Relaxed point defects in BiGaO4 (Cmmm)

Each is one defect in a periodic cell, named by the atoms that it adds and removes. Nearby atoms may have rearranged, and its site needn't be the most stable one. Unless it was free, the lattice is the bulk crystal's, which may come from another functional.

One Bi vacancy (Bi15Ga16O64, net moment 5.2 μB), relaxed in r2SCAN:
95
Lattice="-6.5535 -6.6858 6.4352 6.5535 -6.6858 6.4352 6.5535 6.6858 6.4352" pbc="T T T"
O 0 -1.415 1.526
Bi 0 0 3.113
Bi -3.277 -3.343 3.218
Bi 3.277 -3.343 3.218
O 2.065 0 3.183
Bi 3.277 3.343 3.218
O -3.272 -4.707 4.824
O 3.272 -4.707 4.824
Ga 0 -3.306 4.824
O 3.268 -1.962 4.821
O 0 -1.349 4.793
Ga 3.271 0 4.835
O 3.268 1.962 4.821
O -4.355 -6.686 6.435
O -2.088 -6.686 6.435
Bi 0 -6.686 6.435
O 2.088 -6.686 6.435
O 4.355 -6.686 6.435
O -1.205 -3.325 6.435
O 1.205 -3.325 6.435
Bi 3.273 -3.336 6.435
O 5.338 -3.295 6.435
Bi 0 0 6.435
O 2.072 0 6.435
O 4.489 0 6.435
Bi 6.554 0 6.435
Bi 3.273 3.336 6.435
O 5.338 3.295 6.435
O 0 -8.063 8.036
O 0 -5.308 8.036
O 6.554 -5.271 7.961
O -3.272 -4.707 8.046
O 3.272 -4.707 8.046
Ga 0 -3.306 8.046
Ga 6.554 -3.322 8.037
O 3.268 -1.962 8.049
Ga 3.271 0 8.036
O 3.268 1.962 8.049
Ga 6.554 3.322 8.037
Ga -3.267 -6.686 8.077
Ga 3.267 -6.686 8.077
O 6.554 -1.365 8.052
O 0 -1.349 8.078
O 6.554 1.365 8.052
Bi 0 -6.686 9.647
O 4.489 -6.686 9.619
O 5.345 -3.344 9.65
O 7.762 -3.344 9.65
O 4.485 0 9.647
O 8.622 0 9.647
O 5.345 3.344 9.65
O 7.762 3.344 9.65
O -1.209 -10.029 9.656
O 1.209 -10.029 9.656
O -2.069 -6.686 9.658
O 2.069 -6.686 9.658
O -1.209 -3.342 9.656
O 1.209 -3.342 9.656
Bi 3.277 -3.343 9.653
O 2.065 0 9.687
Bi 6.554 0 9.658
Bi 0 0 9.757
O 6.554 -5.337 11.228
Ga 3.287 0 11.228
Ga 9.82 0 11.228
Ga 0 -10.008 11.268
O 3.286 -8.648 11.256
O 0 -8.051 11.254
Ga 3.282 -6.686 11.27
O 0 -5.32 11.254
O 3.286 -4.724 11.256
Ga 0 -3.363 11.268
Ga 6.554 -3.38 11.259
O 3.281 -1.979 11.259
O 9.826 -1.979 11.259
O 0 -1.415 11.345
O 6.554 -1.378 11.27
O 6.554 1.378 11.27
O 1.215 -9.98 12.87
Bi 3.28 -10.022 12.87
O 2.064 -6.686 12.87
O 4.482 -6.686 12.87
O 1.215 -3.391 12.87
O 5.348 -3.361 12.87
O 7.759 -3.361 12.87
Bi 3.28 -3.349 12.87
O 3.286 -8.648 14.484
Ga 3.282 -6.686 14.471
O 6.554 -5.337 14.513
O 3.286 -4.724 14.484
Ga 6.554 -3.38 14.481
O 3.281 -1.979 14.481
O 9.826 -1.979 14.481
O 4.489 -6.686 16.122
O 6.554 -5.271 17.78

Zr in place of one Ga atom (Bi12Ga11O48Zr, charge +1), loosely relaxed in r2SCAN:
72
Lattice="0 0 9.6528 -6.5535 -6.6858 3.2176 9.8303 -3.3429 0" pbc="T T T"
O 6.534 -5.281 1.567
O 3.291 -4.773 1.606
Ga 0 -3.344 1.607
Ga 6.504 -3.323 1.597
O 3.261 -2.079 1.609
O 0.07 -1.375 1.61
O -4.522 -6.68 3.135
O -2.03 -6.694 3.133
Bi 0.056 -6.688 3.207
O 2.114 -6.687 3.236
O 4.496 -6.696 3.214
Bi 6.561 -6.599 3.195
O 1.2 -3.382 3.221
Bi 3.268 -3.431 3.243
O -1.2 -3.305 3.211
O 5.334 -3.335 3.217
O 7.718 -3.343 3.196
Bi 9.777 -3.343 3.227
O 3.334 -8.673 4.822
O -0.059 -8.044 4.827
Zr -3.276 -6.688 4.826
Ga 3.327 -6.708 4.834
O -0.069 -5.311 4.822
O 6.539 -5.256 4.826
O -3.261 -4.613 4.823
Ga 0 -3.343 4.825
Ga 6.536 -3.311 4.832
O 3.261 -1.97 4.801
O -0.01 -1.384 4.824
O 3.296 -4.751 4.866
Bi 0.053 -6.68 6.442
O 2.107 -6.717 6.419
O 4.503 -6.722 6.443
O 1.198 -3.358 6.428
O 7.746 -3.36 6.439
Bi 9.817 -3.351 6.434
O -1.2 -3.334 6.433
Bi 3.273 -3.309 6.431
O 5.345 -3.312 6.439
O -4.523 -6.68 6.517
O -2.03 -6.691 6.516
Bi 6.565 -6.601 6.455
O 3.241 -8.659 8.046
O 0.025 -8.055 8.042
Ga 3.293 -6.705 8.041
O 0.019 -5.301 8.042
O -3.251 -4.715 8.023
O 3.289 -4.749 8.001
Ga 0.001 -3.344 8.042
Ga 6.537 -3.326 8.042
O -0.018 -1.387 8.043
Ga -3.276 -6.686 8.091
O 6.541 -5.283 8.081
O 3.251 -1.971 8.061
O 2.085 -6.67 9.645
O 4.485 -6.717 9.645
Bi 3.264 -3.429 9.624
Bi 9.778 -3.351 9.639
O 5.327 -3.31 9.641
O -4.489 -6.676 9.652
O -2.063 -6.696 9.652
Bi 0.014 -6.681 9.652
Bi -3.274 -3.377 9.654
O 1.2 -3.354 9.652
O -1.198 -3.329 9.656
O 7.723 -3.314 9.665
Ga -3.276 -6.687 11.212
O 3.251 -8.66 11.258
O 0.036 -8.058 11.258
Ga 3.294 -6.719 11.251
O 0.011 -5.303 11.262
O -3.26 -4.716 11.285

Zr in place of one Ga atom (Bi12Ga11O48Zr, charge +1), loosely relaxed in HSE06:
72
Lattice="0 0 9.6528 -6.5535 -6.6858 3.2176 9.8303 -3.3429 0" pbc="T T T"
O 6.535 -5.296 1.572
O 3.292 -4.76 1.606
Ga 0 -3.345 1.606
Ga 6.507 -3.326 1.599
O 3.25 -2.076 1.608
O 0.06 -1.36 1.609
O -4.529 -6.673 3.143
O -2.023 -6.7 3.142
Bi 0.054 -6.685 3.203
O 2.101 -6.688 3.235
O 4.508 -6.697 3.217
Bi 6.563 -6.605 3.198
O 1.208 -3.386 3.222
Bi 3.266 -3.424 3.23
O -1.209 -3.303 3.211
O 5.323 -3.333 3.216
O 7.73 -3.342 3.197
Bi 9.778 -3.346 3.228
O 3.325 -8.683 4.824
O -0.049 -8.032 4.826
Zr -3.277 -6.688 4.825
Ga 3.323 -6.704 4.833
O -0.06 -5.327 4.824
O 6.538 -5.271 4.826
O -3.25 -4.612 4.823
Ga 0 -3.343 4.826
Ga 6.534 -3.315 4.832
O 3.255 -1.989 4.803
O -0.005 -1.371 4.824
O 3.296 -4.734 4.859
Bi 0.051 -6.681 6.446
O 2.097 -6.71 6.422
O 4.513 -6.718 6.438
O 1.206 -3.361 6.429
O 7.755 -3.358 6.438
O -1.21 -3.327 6.435
Bi 3.27 -3.315 6.435
O 5.333 -3.311 6.439
Bi 9.816 -3.349 6.432
O -4.53 -6.674 6.508
O -2.024 -6.7 6.507
Bi 6.567 -6.607 6.452
O 3.244 -8.67 8.044
O 0.025 -8.045 8.044
Ga 3.296 -6.704 8.043
O 0.012 -5.316 8.042
O -3.248 -4.701 8.024
O 3.292 -4.734 8.009
Ga 0 -3.343 8.043
Ga 6.535 -3.327 8.041
O -0.011 -1.371 8.042
Ga -3.277 -6.687 8.091
O 6.538 -5.296 8.075
O 3.247 -1.987 8.062
O 2.076 -6.672 9.646
O 4.498 -6.719 9.645
O 1.209 -3.362 9.649
Bi 3.263 -3.423 9.635
O 5.318 -3.313 9.645
Bi 9.78 -3.35 9.641
O -4.499 -6.673 9.652
O -2.054 -6.701 9.651
Bi 0.016 -6.681 9.652
Bi -3.27 -3.372 9.651
O -1.206 -3.327 9.656
O 7.734 -3.32 9.662
Ga -3.276 -6.687 11.212
O 3.252 -8.671 11.258
O 0.034 -8.046 11.257
Ga 3.297 -6.715 11.252
O 0.005 -5.317 11.261
O -3.255 -4.7 11.281

Zr in place of one Ga atom (Bi12Ga11O48Zr, atomic moments summing to 0.9 μB), loosely relaxed in HSE06:
72
Lattice="0 0 9.6528 -6.5535 -6.6858 3.2176 9.8303 -3.3429 0" pbc="T T T"
O 6.544 -5.296 1.571
O 3.286 -4.766 1.604
Ga 0.001 -3.351 1.605
Ga 6.508 -3.328 1.597
O 3.265 -2.072 1.608
O 0.061 -1.374 1.607
O -4.521 -6.693 3.142
O -2.03 -6.694 3.147
Bi 0.053 -6.693 3.205
O 2.106 -6.701 3.233
O 4.507 -6.693 3.214
Bi 6.563 -6.612 3.193
O 1.209 -3.382 3.22
Bi 3.268 -3.428 3.236
O -1.207 -3.316 3.209
O 5.326 -3.348 3.214
O 7.727 -3.342 3.197
Bi 9.781 -3.348 3.226
O 3.344 -8.687 4.821
O -0.056 -8.041 4.826
Zr -3.281 -6.692 4.824
Ga 3.324 -6.714 4.832
O -0.054 -5.324 4.823
O 6.547 -5.274 4.825
O -3.263 -4.626 4.82
Ga 0.002 -3.348 4.824
Ga 6.536 -3.319 4.831
O 3.266 -1.987 4.805
O -0.012 -1.381 4.822
O 3.287 -4.746 4.857
Bi 0.051 -6.686 6.444
O 2.101 -6.73 6.419
O 4.512 -6.715 6.44
O 1.206 -3.356 6.427
O 7.752 -3.357 6.437
Bi 9.818 -3.353 6.432
O -1.208 -3.345 6.432
Bi 3.273 -3.32 6.433
O 5.335 -3.327 6.437
O -4.52 -6.692 6.503
O -2.03 -6.692 6.501
Bi 6.566 -6.614 6.455
O 3.251 -8.672 8.043
O 0.017 -8.055 8.04
Ga 3.297 -6.711 8.041
O 0.022 -5.314 8.04
O -3.254 -4.713 8.025
O 3.283 -4.745 8.008
Ga 0.002 -3.349 8.041
Ga 6.536 -3.331 8.04
O -0.02 -1.383 8.041
Ga -3.274 -6.692 8.086
O 6.55 -5.297 8.075
O 3.258 -1.985 8.056
O -4.492 -6.688 9.649
Bi 0.018 -6.688 9.649
O 2.081 -6.684 9.645
O 4.498 -6.716 9.645
Bi -3.271 -3.38 9.65
Bi 3.265 -3.427 9.626
Bi 9.781 -3.355 9.639
O 5.32 -3.324 9.643
O -2.057 -6.695 9.65
O 1.21 -3.355 9.65
O -1.204 -3.341 9.655
O 7.732 -3.313 9.663
Ga -3.275 -6.692 11.214
O 3.262 -8.672 11.259
O 0.028 -8.055 11.256
Ga 3.298 -6.721 11.252
O 0.015 -5.318 11.261
O -3.262 -4.712 11.278

One interstitial H atom (Bi8Ga8HO32), relaxed in r2SCAN with the lattice free:
49
Lattice="-6.6206 0.0431 -6.4649 0.0445 -6.6776 6.4649 -13.1522 -13.2691 12.9297" pbc="T T T"
O -6.667 -1.372 -4.872
O -9.935 -4.675 -1.616
Ga -6.593 -3.333 -1.639
O -8.6 -6.461 -0.025
H -8.513 -5.487 -0.025
O -5.384 -3.294 -0.025
O -13.21 -8 1.602
O -6.546 -5.312 1.556
O -3.3 -4.71 1.577
Ga -10 -6.637 1.668
O -4.514 -6.688 3.17
O -8.683 -6.593 3.203
Bi -6.602 -6.65 3.201
Bi -3.284 -3.358 3.206
O -1.193 -3.409 3.213
Ga -3.379 -6.68 4.747
O -16.497 -11.301 4.838
Ga -13.19 -9.977 4.818
O -9.828 -8.587 4.8
O -6.59 -8.043 4.814
O -7.807 -10.099 6.44
O -11.975 -9.898 6.44
Bi -9.903 -9.902 6.44
Bi -6.55 -6.683 6.44
O -4.458 -6.719 6.44
O -13.112 -11.931 8.049
O -9.89 -11.352 8.031
Ga -16.394 -13.257 8.061
Ga -6.549 -10.011 8.055
O -3.196 -8.617 8.057
Bi -13.179 -13.284 9.679
O -11.09 -13.323 9.711
O -15.259 -13.228 9.677
Bi -9.86 -9.993 9.674
O -7.769 -10.043 9.667
O -5.327 -9.996 9.669
O -16.393 -15.208 11.288
O -13.199 -14.684 11.288
Ga -9.773 -13.3 11.284
O -6.491 -11.974 11.296
Bi -16.444 -16.588 12.905
O -14.358 -16.65 12.905
Bi -12.969 -13.368 12.905
O -10.942 -13.368 12.905
O -8.572 -13.311 12.905
Ga -13.146 -16.654 14.527
O -9.783 -15.264 14.545
O -11.903 -16.631 16.141
O -13.078 -18.624 17.789

Be in place of one Ga atom (BeBi12Ga11O48, charge -1), loosely relaxed in r2SCAN:
72
Lattice="0 0 9.6528 -6.5535 -6.6858 3.2176 9.8303 -3.3429 0" pbc="T T T"
O 6.555 -5.325 1.634
O 3.28 -4.676 1.612
Ga 6.591 -3.357 1.61
Ga 0 -3.343 1.603
O 3.298 -1.855 1.574
O -0.024 -1.387 1.605
Bi -6.516 -6.689 3.221
O -4.446 -6.7 3.218
O -2.112 -6.689 3.223
Bi -0.04 -6.692 3.216
O 2.048 -6.681 3.199
O 4.467 -6.698 3.207
Bi -3.284 -3.421 3.223
O -1.199 -3.373 3.213
O 7.782 -3.367 3.225
O 1.204 -3.314 3.207
O 5.364 -3.331 3.213
Bi 3.286 -3.247 3.183
Be -3.269 -6.709 4.572
O 3.236 -8.644 4.822
O 0.036 -8.081 4.819
Ga 3.24 -6.677 4.806
O 6.549 -5.362 4.819
O 0.024 -5.311 4.818
O -3.294 -4.838 4.794
O 3.274 -4.705 4.776
Ga -0.002 -3.354 4.822
Ga 6.566 -3.379 4.818
O 3.286 -1.962 4.845
O -0.024 -1.396 4.845
Bi -6.512 -6.695 6.443
O -4.472 -6.7 6.434
O -2.083 -6.692 6.43
Bi -0.041 -6.693 6.445
O 2.05 -6.652 6.433
O 4.46 -6.687 6.422
Bi -3.292 -3.448 6.399
O -1.207 -3.381 6.431
O 1.202 -3.353 6.433
Bi 3.277 -3.388 6.422
O 5.353 -3.368 6.423
O 7.753 -3.355 6.434
Bi 0 0.001 6.436
Ga -3.277 -6.692 8.005
Ga 3.261 -6.68 8.044
O 6.549 -5.344 7.997
Ga -0.002 -3.351 8.042
Ga 6.563 -3.377 8.035
O 3.291 -1.971 8.011
O 0.009 -1.388 8.04
O 3.26 -8.638 8.055
O 0.024 -8.088 8.057
O 0.014 -5.308 8.063
O -3.299 -4.737 8.063
O 3.277 -4.715 8.067
O -4.483 -6.697 9.644
O -2.074 -6.691 9.642
Bi 6.548 -6.657 9.646
O 5.368 -3.374 9.647
O 7.776 -3.39 9.639
O -1.207 -3.345 9.646
Bi -0.002 -6.704 9.656
O 2.075 -6.682 9.667
O 4.472 -6.672 9.658
O 1.205 -3.332 9.652
Bi 3.289 -3.282 9.665
Ga -3.279 -6.696 11.243
O -3.285 -4.736 11.227
O 3.28 -8.65 11.261
O -0.013 -8.087 11.265
Ga 3.267 -6.661 11.269
O -0.011 -5.311 11.257

Be in place of one Ga atom (BeBi12Ga11O48, charge +1), loosely relaxed in r2SCAN:
72
Lattice="0 0 9.6528 -6.5535 -6.6858 3.2176 9.8303 -3.3429 0" pbc="T T T"
O 6.54 -5.344 1.645
O 3.303 -4.65 1.587
Ga -0.039 -3.351 1.611
Ga 6.607 -3.378 1.614
O -0.007 -1.384 1.603
O -4.565 -6.559 3.05
O -2.126 -6.943 3.215
Bi 0.075 -6.757 3.233
O 4.484 -6.726 3.208
O 2.128 -6.627 3.208
Bi -3.282 -3.443 3.245
O -1.196 -3.352 3.234
O 7.748 -3.391 3.227
O 1.22 -3.333 3.191
O 5.321 -3.275 3.179
Bi 0.031 -0.018 3.201
Bi 3.269 -3.489 3.306
O -2.699 -7.711 4.282
O 3.228 -8.674 4.822
O 6.499 -5.356 4.812
O -0.055 -5.329 4.797
Ga -0.033 -3.35 4.841
Ga 6.557 -3.359 4.814
O 3.267 -2.024 4.83
O 0.004 -1.395 4.809
O 0.105 -8.084 4.856
Ga 3.292 -6.756 4.858
O -3.271 -4.827 4.887
O 3.301 -4.801 4.866
Be -3.235 -6.409 5.362
O -4.425 -6.768 6.432
Bi -0.011 -6.667 6.446
Bi -3.29 -3.368 6.447
O -1.219 -3.357 6.43
O 1.193 -3.408 6.419
O 5.333 -3.356 6.428
O 7.712 -3.393 6.404
Bi 9.774 -3.344 6.406
O 4.466 -6.708 6.46
O -2.081 -6.609 6.546
O 2.065 -6.63 6.46
Bi 3.265 -3.391 6.462
O 3.238 -8.652 8.02
O -0.006 -8.065 8.044
Ga 6.559 -3.37 8.023
Ga -0.013 -3.342 8.031
O 3.189 -1.94 7.983
O -0.023 -1.405 7.992
Ga -3.28 -6.71 8.08
Ga 3.259 -6.666 8.071
O -0.003 -5.294 8.072
O 6.54 -5.314 8.051
O -3.295 -4.718 8.08
O 3.308 -4.674 8.124
O -4.538 -6.672 9.583
O 7.749 -3.383 9.648
Bi -0.006 -0.019 9.61
O -2.11 -6.74 9.672
Bi -0.031 -6.692 9.66
O 4.476 -6.708 9.675
Bi 6.561 -6.677 9.669
O 2.053 -6.637 9.665
O -1.178 -3.337 9.651
O 1.23 -3.287 9.707
O 5.369 -3.31 9.668
Bi 3.305 -3.204 9.664
O 3.139 -8.655 11.212
Ga -3.458 -6.687 11.169
Ga 3.287 -6.717 11.236
O 0.036 -8.099 11.252
O -0.102 -5.34 11.302
O -3.167 -4.759 11.254

Be in place of one Ga atom (BeBi12Ga11O48, charge +3), loosely relaxed in r2SCAN:
72
Lattice="0 0 9.6528 -6.5535 -6.6858 3.2176 9.8303 -3.3429 0" pbc="T T T"
O 6.543 -5.258 1.498
O 0.157 -1.353 1.526
O 3.243 -4.735 1.599
Ga -0.01 -3.344 1.586
Ga 6.432 -3.311 1.612
O 3.242 -1.973 1.681
O -2.364 -6.631 3.148
Bi 6.57 -6.544 3.116
O 2.126 -6.776 3.19
Bi 0.089 -6.655 3.224
O 4.516 -6.631 3.208
O 1.173 -3.391 3.2
Bi 3.254 -3.419 3.239
O 5.343 -3.382 3.234
O 7.764 -3.349 3.152
O -1.2 -3.224 3.158
Bi 0.019 -0.006 3.199
O -3.324 -6.163 4.093
O -2.997 -4.815 4.586
O 3.437 -8.685 4.745
O -0.122 -8.037 4.791
Ga 3.296 -6.693 4.804
O -0.076 -5.308 4.804
O 6.568 -5.316 4.825
Ga -0.007 -3.318 4.792
Ga 6.557 -3.322 4.82
O 3.224 -2.002 4.821
O -0.02 -1.368 4.821
O 3.227 -4.752 4.86
Be -3.283 -7.182 5.482
O 4.488 -6.757 6.385
Bi -0.024 -6.693 6.431
O 2.069 -6.749 6.391
Bi 6.541 -6.661 6.447
O -1.227 -3.358 6.397
O 1.141 -3.344 6.433
Bi 3.221 -3.329 6.445
O 5.309 -3.334 6.415
O -2.095 -6.773 6.485
O -4.457 -6.713 6.461
O 7.733 -3.289 6.477
O 3.289 -8.652 8.018
O 0.036 -8.073 8.031
Ga -3.285 -6.701 8.029
Ga 3.254 -6.689 8.02
O 0.012 -5.322 8.03
O 6.529 -5.302 8.028
O -3.26 -4.728 8.005
O 3.246 -4.719 8.039
Ga -0.027 -3.367 8.036
Ga 6.411 -3.344 8.017
O 3.165 -1.892 8.064
O 0.088 -1.36 8.068
O -2.027 -6.687 9.534
Bi 3.255 -10.017 9.632
O -4.493 -6.67 9.59
Bi 0.043 -6.701 9.634
O 4.464 -6.7 9.622
Bi -3.298 -3.372 9.613
Bi 9.565 -3.359 9.634
O -1.221 -3.296 9.631
O 5.254 -3.333 9.643
O 7.578 -3.239 9.623
O 2.093 -6.765 9.687
O 1.166 -3.412 9.652
Bi 3.214 -3.326 9.669
Ga -3.19 -6.658 10.978
Ga 3.342 -6.683 11.249
O 3.462 -8.689 11.311
O -0.232 -8.023 11.298
O -0.138 -5.326 11.267
O -3.325 -4.733 11.251

Be in place of one Ga atom (BeBi12Ga11O48, atomic moments summing to 0.8 μB), loosely relaxed in r2SCAN:
72
Lattice="0 0 9.6528 -6.5535 -6.6858 3.2176 9.8303 -3.3429 0" pbc="T T T"
O 6.55 -5.327 1.632
O 3.282 -4.686 1.605
Ga 6.572 -3.362 1.605
Ga -0.002 -3.346 1.604
O 3.282 -1.846 1.586
O -0.008 -1.383 1.61
Bi -6.528 -6.69 3.224
O -4.446 -6.688 3.228
O -2.117 -6.699 3.229
Bi -0.036 -6.693 3.223
O 2.051 -6.675 3.205
O 4.468 -6.703 3.213
Bi -3.283 -3.411 3.224
O -1.202 -3.356 3.216
O 7.77 -3.36 3.22
O 1.205 -3.333 3.207
Bi 3.282 -3.269 3.191
O 5.359 -3.328 3.206
Be -3.3 -6.716 4.562
O 3.247 -8.641 4.822
O 0.027 -8.08 4.826
Ga 3.255 -6.673 4.808
O 0.004 -5.311 4.822
O 6.549 -5.348 4.815
O -3.287 -4.848 4.805
O 3.28 -4.706 4.783
Ga 6.558 -3.372 4.815
Ga 0.002 -3.349 4.82
O 3.274 -1.952 4.837
O 0.006 -1.384 4.829
Bi -6.533 -6.685 6.432
O -4.455 -6.692 6.4
O -2.089 -6.692 6.423
Bi -0.016 -6.689 6.436
O 2.065 -6.659 6.432
O 4.467 -6.689 6.42
Bi -3.284 -3.42 6.402
O -1.204 -3.357 6.427
O 1.203 -3.353 6.429
Bi 3.279 -3.381 6.424
O 5.353 -3.352 6.42
O 7.755 -3.354 6.427
O 3.272 -8.639 8.043
O 0.019 -8.084 8.046
Ga -3.273 -6.688 8.024
Ga 3.273 -6.675 8.043
O 6.548 -5.33 7.999
Ga 6.56 -3.366 8.034
Ga 0.001 -3.346 8.04
O 3.277 -1.961 8.01
O 0.014 -1.382 8.04
O 0.004 -5.307 8.051
O -3.284 -4.738 8.051
O 3.281 -4.713 8.066
O -4.479 -6.682 9.641
O -2.074 -6.693 9.643
Bi 6.55 -6.658 9.642
O 7.769 -3.376 9.643
O -1.204 -3.34 9.645
Bi 3.277 -10.026 9.651
Bi 0.001 -6.696 9.652
O 2.076 -6.683 9.658
O 4.476 -6.684 9.651
O 5.363 -3.351 9.652
O 1.202 -3.338 9.653
Bi 3.283 -3.284 9.656
Ga -3.277 -6.691 11.246
O -3.276 -4.735 11.231
O 3.275 -8.644 11.264
O -0.006 -8.08 11.264
Ga 3.269 -6.665 11.265
O -0.018 -5.312 11.26

Be in place of one Ga atom (BeBi12Ga11O48, charge +2, atomic moments summing to 0.9 μB), loosely relaxed in r2SCAN:
72
Lattice="0 0 9.6528 -6.5535 -6.6858 3.2176 9.8303 -3.3429 0" pbc="T T T"
O 6.539 -5.337 1.644
O 3.305 -4.685 1.599
Ga -0.044 -3.367 1.629
Ga 6.575 -3.373 1.641
O 0.043 -1.395 1.622
O -4.545 -6.559 3.049
O -2.139 -6.84 3.152
Bi 0.1 -6.737 3.242
O 4.499 -6.721 3.225
O 2.145 -6.644 3.216
Bi -3.269 -3.419 3.25
O 1.222 -3.355 3.193
O 7.753 -3.375 3.227
O -1.19 -3.343 3.241
O 5.319 -3.276 3.191
Bi 3.269 -3.496 3.304
O -2.915 -7.496 4.132
O 3.232 -8.69 4.808
O -0.008 -8.07 4.846
O -0.051 -5.325 4.804
O 6.51 -5.33 4.82
Ga 6.569 -3.351 4.829
O 3.254 -2.018 4.815
O 0.015 -1.393 4.815
Ga 3.31 -6.757 4.862
O -3.255 -4.782 4.902
O 3.309 -4.798 4.874
Ga -0.026 -3.344 4.85
Be -3.218 -6.324 5.404
Bi -6.518 -6.691 6.435
O -4.423 -6.727 6.437
O 2.067 -6.677 6.45
O 1.193 -3.406 6.428
Bi 3.264 -3.365 6.446
O 7.728 -3.372 6.435
Bi 9.792 -3.363 6.424
O -1.214 -3.343 6.441
O 5.334 -3.34 6.44
Bi -0.006 -6.667 6.455
O 4.47 -6.738 6.462
Bi 6.544 -6.675 6.459
O -2.076 -6.637 6.525
O 3.246 -8.663 8.046
O 0.003 -8.07 8.047
Ga -0.023 -3.358 8.033
Ga 6.533 -3.359 8.032
O 3.19 -1.965 8.014
O -0.012 -1.413 8.026
Ga -3.275 -6.705 8.068
Ga 3.266 -6.698 8.067
O 0.013 -5.303 8.083
O 6.521 -5.3 8.074
O -3.266 -4.711 8.077
O 3.294 -4.721 8.073
O -2.088 -6.754 9.648
O -4.52 -6.687 9.593
Bi 9.761 -3.406 9.648
Bi 3.274 -3.333 9.625
Bi -0.011 -6.708 9.666
O 2.07 -6.67 9.689
O 4.476 -6.706 9.678
O 7.697 -3.371 9.665
Bi -3.268 -3.343 9.678
O -1.174 -3.328 9.665
O 1.224 -3.306 9.719
O 5.323 -3.273 9.693
Ga -3.373 -6.701 11.125
O 3.242 -8.694 11.268
O 0.022 -8.088 11.281
Ga 3.315 -6.742 11.256
O -0.12 -5.351 11.308
O -3.204 -4.761 11.261

N in place of one O atom (Bi12Ga12NO47, charge -1), loosely relaxed in r2SCAN:
72
Lattice="0 0 9.6528 -6.5535 -6.6858 3.2176 9.8303 -3.3429 0" pbc="T T T"
O 6.547 -5.308 1.604
O 3.291 -4.723 1.597
Ga 0.002 -3.336 1.604
Ga 6.585 -3.342 1.606
O 3.272 -1.964 1.61
O 0.022 -1.421 1.606
O -4.446 -6.701 3.201
O -2.057 -6.692 3.216
Bi 0.011 -6.681 3.214
O 4.486 -6.695 3.196
O 2.075 -6.623 3.185
O -1.204 -3.357 3.223
O 1.206 -3.371 3.221
Bi 3.277 -3.353 3.211
O 7.725 -3.411 3.241
Bi -3.277 -3.343 3.212
O 5.341 -3.338 3.212
Bi 3.286 -9.981 3.255
N 3.104 -8.621 4.823
O 0.003 -8.066 4.823
Ga -3.283 -6.693 4.824
Ga 3.281 -6.701 4.823
O 0.003 -5.297 4.827
O 6.522 -5.317 4.83
O -3.276 -4.729 4.822
O 3.299 -4.739 4.827
Ga 0.002 -3.331 4.822
Ga 6.557 -3.35 4.821
O 3.279 -1.975 4.827
O 0.009 -1.364 4.799
Bi 3.277 -9.987 6.391
O -4.451 -6.698 6.445
O -2.06 -6.689 6.43
Bi 0.01 -6.687 6.432
O 4.482 -6.707 6.448
Bi -3.281 -3.355 6.435
Bi 3.281 -3.354 6.433
O 7.754 -3.366 6.431
O -1.199 -3.324 6.432
O 1.202 -3.327 6.435
O 5.357 -3.34 6.431
Bi 0.001 -0.006 6.434
O 2.073 -6.614 6.46
O 0.014 -8.067 8.047
Ga -3.281 -6.696 8.036
Ga 3.28 -6.69 8.049
O -0.018 -5.295 8.04
O 6.548 -5.312 8.037
O -3.267 -4.731 8.048
O 3.302 -4.723 8.044
Ga 0.002 -3.326 8.047
Ga 6.559 -3.345 8.045
O 3.284 -1.966 8.03
O 3.26 -8.645 8.062
O 0.006 -1.361 8.07
O -4.476 -6.691 9.649
O -2.076 -6.695 9.647
Bi 0 -6.677 9.648
O 2.073 -6.658 9.647
O 4.486 -6.683 9.645
O -1.202 -3.354 9.645
O 1.209 -3.368 9.642
O 7.731 -3.391 9.626
Bi -3.272 -3.341 9.652
Bi 3.28 -3.334 9.651
O 5.346 -3.336 9.651
O 3.268 -8.64 11.234
Ga 3.282 -6.687 11.244
O 0.011 -8.064 11.251
Ga -3.278 -6.69 11.26
O -0.016 -5.297 11.253
O -3.266 -4.727 11.255

N in place of one O atom (Bi12Ga12NO47, charge +1, atomic moments summing to 1.6 μB), loosely relaxed in r2SCAN:
72
Lattice="0 0 9.6528 -6.5535 -6.6858 3.2176 9.8303 -3.3429 0" pbc="T T T"
O 6.612 -5.322 1.621
Ga 0.023 -3.371 1.636
Ga 6.517 -3.372 1.605
O 3.322 -1.97 1.586
O -0.067 -1.429 1.589
O 3.202 -4.778 1.679
O 1.994 -7.26 3.083
Bi -0.211 -6.725 3.232
O -2.21 -6.576 3.232
O -1.183 -3.446 3.237
O 5.351 -3.403 3.233
Bi -3.255 -3.339 3.228
O 1.227 -3.258 3.228
Bi 3.296 -3.293 3.215
O 7.718 -3.265 3.193
Bi 0.002 -0.049 3.24
O -4.538 -6.673 3.273
O 4.472 -6.573 3.251
N 2.593 -7.854 4.069
O -0.076 -8.081 4.834
O 0.19 -5.346 4.785
O 6.591 -5.312 4.845
O -3.383 -4.711 4.838
Ga 0.057 -3.361 4.823
Ga 6.562 -3.337 4.843
O 3.356 -1.925 4.821
O -0.06 -1.396 4.824
Ga -3.324 -6.694 4.856
O 3.199 -4.646 4.858
Ga 3.528 -6.431 5.059
O -4.435 -6.706 6.443
Bi 0.046 -6.687 6.449
O -2.033 -6.622 6.418
Bi -3.172 -3.364 6.449
O -1.125 -3.448 6.423
O 5.346 -3.393 6.44
O 1.226 -3.278 6.444
O 7.755 -3.301 6.448
Bi 0.006 -0.013 6.439
O 2.131 -6.721 6.497
O 4.576 -6.719 6.532
Bi 3.285 -3.227 6.476
O 6.658 -5.325 8.033
O 3.249 -4.715 8.015
Ga 6.535 -3.369 8.036
O 3.325 -8.654 8.082
O -0.02 -8.067 8.06
Ga -3.219 -6.662 8.059
Ga 3.282 -6.699 8.09
O 0.083 -5.312 8.061
O -3.27 -4.724 8.063
Ga 0.048 -3.351 8.061
O 3.289 -1.933 8.125
O -0.042 -1.385 8.063
O -4.465 -6.773 9.64
O 4.551 -6.583 9.61
O 7.68 -3.364 9.634
Bi 0.023 -6.69 9.673
O 2.109 -6.733 9.69
O -2.055 -6.63 9.689
O -1.157 -3.446 9.674
Bi 3.267 -3.415 9.676
O 5.324 -3.414 9.663
Bi -3.208 -3.335 9.654
O 1.209 -3.338 9.679
Bi 9.771 -3.347 9.652
O 3.434 -8.65 11.205
Ga 3.454 -6.705 11.158
O -0.13 -8.082 11.274
Ga -3.362 -6.667 11.259
O 0.149 -5.348 11.33
O -3.373 -4.707 11.264
